Relaxed structures from a DFT study of one Y atom on free-standing pristine monolayer 1T-HfSe2

They can include metastable forms and reference structures, such as a clean host or a free molecule. Learned potentials proposed many of the starting structures, and made any amorphous part.

A slab (Hf16Se32Y, net moment 1 μB), relaxed in r2SCAN+rVV10:
49
Lattice="15.019 0 0 -7.5095 13.0068 0 0 0 17" pbc="T T F"
Se 0.95 2.714 6.298
Se 4.726 2.731 6.272
Se 8.412 2.73 6.273
Se 12.187 2.713 6.299
Se 6.569 5.924 6.273
Se -0.941 5.953 6.313
Se 2.821 5.959 6.308
Se 10.317 5.958 6.309
Se -2.827 9.219 6.313
Se 0.945 9.219 6.313
Se 4.696 9.201 6.299
Se 8.442 9.201 6.298
Se -4.686 12.476 6.298
Se -0.941 12.475 6.309
Se 2.804 12.476 6.299
Se 6.569 12.466 6.371
Hf -0.94 1.709 7.79
Hf 2.917 1.687 7.812
Hf 10.22 1.686 7.814
Hf 6.57 8.013 7.813
Hf -0.941 8.13 7.843
Hf -6.502 11.341 7.789
Hf 4.619 11.342 7.789
Hf 6.569 1.63 7.893
Hf 0.952 4.895 7.872
Hf 4.694 4.878 7.893
Hf 8.444 4.878 7.893
Hf 12.186 4.894 7.873
Hf 2.808 8.109 7.872
Hf 10.331 8.109 7.873
Hf -2.797 11.388 7.873
Hf 0.914 11.387 7.872
Se 4.685 0.545 9.437
Se 8.453 0.545 9.438
Se -0.94 3.778 9.438
Se 2.813 3.788 9.437
Se 10.325 3.788 9.438
Se -2.812 7.05 9.434
Se 0.931 7.05 9.434
Se 4.696 7.051 9.437
Se 8.442 7.051 9.437
Se -4.71 10.307 9.437
Se -0.941 10.291 9.434
Se 2.828 10.306 9.437
Se 1.027 0.595 9.462
Se 12.11 0.594 9.462
Se 6.569 3.795 9.451
Se 6.569 10.192 9.462
Y 6.569 12.465 10.728

A slab (Hf16Se32Y, net moment 1 μB), relaxed in r2SCAN+rVV10:
49
Lattice="15.019 0 0 -7.5095 13.0068 0 0 0 17" pbc="T T F"
Se 4.741 2.72 6.22
Se 12.151 2.72 6.221
Se 6.586 5.914 6.221
Se 10.306 5.914 6.221
Se -0.952 5.956 6.223
Se 2.825 5.956 6.222
Se 0.937 9.228 6.222
Se 8.446 9.191 6.216
Se -4.676 12.477 6.216
Se -0.908 12.505 6.219
Se 2.782 12.505 6.22
Se 6.548 12.478 6.215
Se 0.937 2.687 6.256
Se 8.447 2.711 6.279
Se -2.838 9.225 6.256
Se 4.712 9.226 6.256
Hf 8.445 11.382 7.641
Hf 2.906 1.686 7.732
Hf 13.987 1.687 7.732
Hf 6.564 8.021 7.733
Hf 10.329 8.02 7.732
Hf -2.721 11.434 7.731
Hf 4.595 11.435 7.732
Hf -2.808 4.884 7.818
Hf 0.937 4.889 7.774
Hf 4.68 4.884 7.816
Hf -0.936 8.127 7.773
Hf 2.809 8.128 7.773
Hf 0.936 11.368 7.815
Hf 6.6 1.645 7.86
Hf 10.293 1.644 7.861
Hf 8.446 4.845 7.861
Se 0.937 7.047 9.336
Se 4.674 0.533 9.356
Se 8.446 0.531 9.411
Se 12.219 0.532 9.357
Se 0.936 0.616 9.372
Se -0.933 3.786 9.357
Se 2.807 3.786 9.356
Se 6.558 3.8 9.411
Se 10.334 3.8 9.412
Se -2.821 7.057 9.357
Se 4.694 7.056 9.356
Se 8.446 7.067 9.357
Se -4.633 10.262 9.37
Se -0.951 10.296 9.356
Se 2.824 10.296 9.356
Se 6.505 10.261 9.373
Y 8.446 11.382 10.785

A slab (Hf16Se32Y, net moment 1 μB), relaxed in r2SCAN+rVV10:
49
Lattice="15.019 0 0 -7.5095 13.0068 0 0 0 17" pbc="T T F"
Se 0.884 2.737 6.299
Se 4.666 2.735 6.298
Se 8.442 2.753 6.272
Se 12.13 2.752 6.271
Se 10.285 5.944 6.272
Se -0.986 5.981 6.31
Se 2.776 5.975 6.314
Se 6.537 5.981 6.31
Se -2.86 9.224 6.299
Se 0.89 9.241 6.314
Se 4.662 9.241 6.315
Se 8.412 9.224 6.298
Se -0.97 12.497 6.299
Se 2.776 12.496 6.31
Se 6.519 12.498 6.3
Se -4.733 12.488 6.378
Hf 2.775 1.735 7.79
Hf 6.634 1.709 7.812
Hf 13.938 1.709 7.815
Hf 10.286 8.032 7.811
Hf 2.775 8.154 7.845
Hf -2.784 11.362 7.793
Hf 8.333 11.362 7.791
Hf 10.287 1.651 7.893
Hf 0.884 4.918 7.872
Hf 4.668 4.918 7.873
Hf 8.411 4.899 7.892
Hf 12.163 4.898 7.892
Hf -0.972 8.131 7.873
Hf 6.524 8.131 7.874
Hf 0.92 11.411 7.874
Hf 4.632 11.409 7.874
Se 8.401 0.568 9.438
Se 12.168 0.567 9.439
Se -0.978 3.811 9.438
Se 2.775 3.802 9.438
Se 6.53 3.81 9.437
Se 10.285 3.817 9.449
Se -2.863 7.073 9.438
Se 0.904 7.072 9.436
Se 4.647 7.072 9.437
Se 8.414 7.073 9.437
Se -0.993 10.328 9.439
Se 2.775 10.313 9.436
Se 6.543 10.328 9.439
Se 0.81 0.617 9.465
Se 4.742 0.618 9.462
Se -4.735 10.215 9.462
Y -4.733 12.486 10.729

A slab (Hf16Se32Y, net moment 1 μB), relaxed in r2SCAN+rVV10:
49
Lattice="15.019 0 0 -7.5095 13.0068 0 0 0 17" pbc="T T F"
Y 0.927 0.539 6.272
Se 0.927 2.81 7.538
Se -4.616 12.408 7.538
Se 6.47 12.408 7.536
Se 4.668 2.697 7.562
Se 8.437 2.712 7.564
Se 12.205 2.698 7.561
Se -0.944 5.953 7.563
Se 2.798 5.953 7.562
Se 6.565 5.953 7.563
Se 10.309 5.954 7.564
Se -2.828 9.216 7.563
Se 0.927 9.208 7.551
Se 4.683 9.215 7.561
Se 8.437 9.224 7.561
Se -0.957 12.457 7.562
Se 2.81 12.458 7.561
Hf 6.581 1.616 9.126
Hf 10.293 1.617 9.126
Hf 4.688 4.896 9.126
Hf 12.185 4.895 9.127
Hf -0.947 8.127 9.107
Hf 2.804 8.128 9.107
Hf 6.545 8.108 9.126
Hf 10.329 8.108 9.127
Hf 0.929 11.375 9.107
Hf 2.879 1.664 9.209
Hf 13.995 1.663 9.209
Hf 8.436 4.872 9.154
Hf 0.927 4.992 9.189
Hf -2.725 11.316 9.189
Hf 4.58 11.317 9.185
Hf 8.435 11.292 9.209
Se 0.927 0.538 10.622
Se 4.691 0.528 10.701
Se 8.436 0.53 10.69
Se 12.18 0.528 10.7
Se -0.947 3.801 10.703
Se 2.801 3.802 10.702
Se 6.551 3.784 10.686
Se 10.322 3.784 10.685
Se -2.821 7.045 10.689
Se 4.675 7.044 10.69
Se 0.927 7.081 10.727
Se 8.436 7.05 10.685
Se -4.693 10.29 10.703
Se -0.916 10.272 10.728
Se 2.771 10.273 10.728
Se 6.545 10.288 10.701
